Relaxed surfaces of MoTe3Ga (P3)

Miller indices refer to the conventional cell with roughly a = 7.1 Å, c = 39.0 Å. A slab's termination, or an adsorbate's site, needn't be the most stable one. Unless it was free, the lattice is the bulk crystal's, which may come from another functional.

A (0001) slab (12 Ga, 12 Mo and 36 Te atoms), relaxed in r2SCAN+D4 with the first 36 atoms held:
60
Lattice="7.0771 0 0 -3.5386 6.129 0 0 0 50.9049" pbc="T T F"
Te -1.177 2.048 14.805
Te 2.354 4.085 14.805
Te -1.177 6.125 14.805
Ga 4.72 0 16.054
Ga 1.179 2.041 16.054
Ga -2.36 4.087 16.054
Ga 4.72 0 18.483
Ga 1.178 2.042 18.483
Ga -2.36 4.088 18.483
Te 2.362 0.004 19.732
Te 5.893 2.044 19.732
Te 2.361 4.081 19.732
Te 0.006 2.042 23.662
Te 3.539 2.043 23.651
Te -1.773 5.103 23.662
Te 1.767 5.113 23.662
Mo 1.773 1.024 25.454
Mo 5.304 1.024 25.454
Mo 0 4.086 25.454
Mo 3.539 4.082 25.454
Te -0.006 2.042 27.246
Te -1.767 5.113 27.246
Te 1.773 5.103 27.246
Te 3.539 2.043 27.258
Te 4.715 0.007 31.175
Te 1.187 2.042 31.175
Te 4.714 4.08 31.175
Ga -1.175 2.044 32.424
Ga 2.356 4.09 32.424
Ga -1.181 6.125 32.424
Ga -1.175 2.044 34.852
Ga 2.356 4.09 34.852
Ga -1.181 6.125 34.852
Te 4.715 0.007 36.102
Te 1.187 2.042 36.102
Te 4.714 4.08 36.102
Te 1.766 1.026 7.291
Te 5.306 1.016 7.291
Te 0 4.086 7.29
Te 3.544 4.087 7.291
Mo -0.008 2.045 9.087
Mo 3.539 2.043 9.084
Mo -1.763 5.113 9.087
Mo 1.771 5.1 9.087
Te 1.763 1.032 10.878
Te 5.302 1.011 10.878
Te 0 4.086 10.889
Te 3.551 4.086 10.878
Te -0.012 2.043 40.027
Te 3.539 2.043 40.016
Te -1.763 5.118 40.027
Te 1.775 5.097 40.027
Mo 1.767 1.029 41.818
Mo 5.302 1.016 41.818
Mo 0 4.086 41.82
Mo 3.546 4.084 41.818
Te -0.006 2.042 43.614
Te 3.539 2.043 43.615
Te -1.767 5.113 43.614
Te 1.773 5.103 43.614

A (0001) slab (12 Ga, 12 Mo and 36 Te atoms), relaxed in r2SCAN+D4 with the first 39 atoms held:
60
Lattice="7.0771 0 0 -3.5386 6.129 0 0 0 50.529" pbc="T T F"
Te 4.715 0.007 12.218
Te 1.187 2.042 12.218
Te 4.714 4.08 12.218
Te -0.012 2.043 16.142
Te 3.539 2.043 16.132
Te -1.763 5.118 16.142
Te 1.775 5.097 16.142
Mo 1.767 1.029 17.933
Mo 5.302 1.016 17.933
Mo 0 4.086 17.936
Mo 3.546 4.084 17.933
Te -0.006 2.042 19.729
Te 3.539 2.043 19.73
Te -1.767 5.113 19.729
Te 1.773 5.103 19.729
Te 1.766 1.026 23.272
Te 5.306 1.016 23.272
Te 0 4.086 23.271
Te 3.544 4.087 23.272
Mo -0.008 2.045 25.068
Mo 3.539 2.043 25.066
Mo -1.763 5.113 25.068
Mo 1.771 5.1 25.068
Te 1.763 1.032 26.859
Te 5.302 1.011 26.859
Te 0 4.086 26.87
Te 3.551 4.086 26.859
Te -1.177 2.048 30.786
Te 2.354 4.085 30.786
Te -1.177 6.125 30.786
Ga 4.72 0 32.036
Ga 1.179 2.041 32.036
Ga -2.36 4.087 32.036
Ga 4.72 0 34.464
Ga 1.178 2.042 34.464
Ga -2.36 4.088 34.464
Te 2.362 0.004 35.713
Te 5.893 2.044 35.713
Te 2.361 4.081 35.713
Te 4.717 0.002 7.289
Te 1.181 2.043 7.289
Te 4.717 4.085 7.289
Ga -1.177 2.043 8.539
Ga 2.358 4.088 8.539
Ga -1.18 6.127 8.539
Ga -1.176 2.043 10.967
Ga 2.357 4.089 10.967
Ga -1.181 6.126 10.967
Te 0.012 2.043 39.642
Te 3.539 2.043 39.631
Te -1.775 5.097 39.642
Te 1.763 5.118 39.642
Mo 1.775 1.016 41.434
Mo 5.309 1.029 41.434
Mo 0 4.086 41.437
Mo 3.531 4.084 41.434
Te 0.005 2.042 43.23
Te 3.539 2.043 43.231
Te -1.773 5.103 43.23
Te 1.767 5.112 43.23
